Crystal record: SrAl2PtO6 (R-3)

SrAl2PtO6 was built from SrB2PtO6 (R-3; itself a constructed crystal) by replacing B by Al.

How was it computed?
VASP relaxed the cell in r2SCAN, with PBE PAW potentials (O, Al, Sr_sv, Pt), a 520 eV cutoff, Gaussian smearing of 0.02 eV. That geometry also served for the hybrid HSE06 (VASP). A copy was also relaxed with PBEsol (VASP).

Computing times, on virtual CPUs of a shared Intel Xeon server
Method | k-points | One run
r2SCAN (VASP) | 6×6×6 | 3.8 min on 1 CPU
PBEsol (VASP) | 6×6×6 | 98 s on 1 CPU
HSE06 (VASP) | 4×4×4 | 8.8 min on 16 CPUs
HSE06+BSE (VASP) | 6×6×6 | 23 min on 16 CPUs
One run is the wall time to compute the 10-atom cell from scratch, at fixed geometry with those k-points, plus any analysis of its bands, orbitals and charges, which differs between methods. The time of a method with +BSE in its name includes its semilocal bands and screening, but not the run whose gap it borrows.

An atom moved by 1.0 Å as the cell relaxed, so its bonds may not be those that it was built with. Spin-orbit coupling is left out of the properties listed below, though the crystal holds Pt. Optical values are for the mean permittivity over polarisations, from direct transitions, broadened by 0.1 eV or more, and lack excitons, local fields and phonons. They have a k-mesh of their own (8×8×8), which can leave them a few per cent off. The onset of absorption is not the band gap. In tests on known crystals, it was typically 23% too low in PBEsol and 8% too low in r2SCAN. For HSE06 they come from the transitions of r2SCAN, all moved by the difference between the direct gaps, which can jump by a few tenths of an eV where that gap changes its k-point or its bands. In tests on transparent crystals, the index at 589 nm was typically 11% too high in PBEsol and 6% too high in r2SCAN, and 3 or 4% off with the hybrid HSE06.

Where are the atoms?
{"space_group": "R-3 (No. 148, hexagonal axes)", "abc_angstrom": [5.019, 5.019, 17.862], "angles": [90, 90, 120], "sites": [["Al", "6c", 0, 0, 0.174], ["O", "18f", 0.3411, 0.0211, 0.2231], ["Sr", "3a", 0, 0, 0], ["Pt", "3b", 0, 0, 0.5]]}

What is known of its stability?
At 0 K, PBEsol finds no imaginary vibration at the zone centre.

What does the calculation predict?
Property | Method and value
Band gap (eV) | r2SCAN gives 3.07, HSE06 gives 4.51, PBEsol gives 2.66
Formation energy (eV/atom) | r2SCAN gives −2.560, PBEsol gives −2.404
Volume per atom (Å³) | r2SCAN gives 12.99, PBEsol gives 12.90
Onset of strong absorption (10 per μm), in eV | r2SCAN gives 4.53, PBEsol gives 4.19
Reflectance at 589 nm (%) | r2SCAN gives 11.7, HSE06 gives 9.5, PBEsol gives 13.5
Refractive index at 589 nm | r2SCAN gives 2.04, HSE06 gives 1.89, PBEsol gives 2.16

In r2SCAN the gap is indirect; the valence edge is mainly O p and Pt d; the conduction edge is mainly Pt d and O p. Excitons were added by the Bethe-Salpeter equation (HSE06+BSE, in VASP), on r2SCAN bands moved rigidly to the gap of HSE06. In tests, such excitons' binding energies lay 10 to 90% above those of published calculations. The ions are held still. In a polar crystal their screening weakens the real binding, at times severalfold if it is well under 1 eV. HSE06's gap is often 1 to 3 eV too narrow in a wide-gap crystal, and about 1 eV in a thin film, which puts the excitons too low by as much, and an index up to 15% too high. In HSE06+BSE, the lowest direct exciton's binding energy is 2.68 eV, the lowest bright exciton's energy is 3.90 eV and the onset of strong absorption is 3.92 eV. The binding energy counts from the smallest direct gap, and that exciton is dark or weak.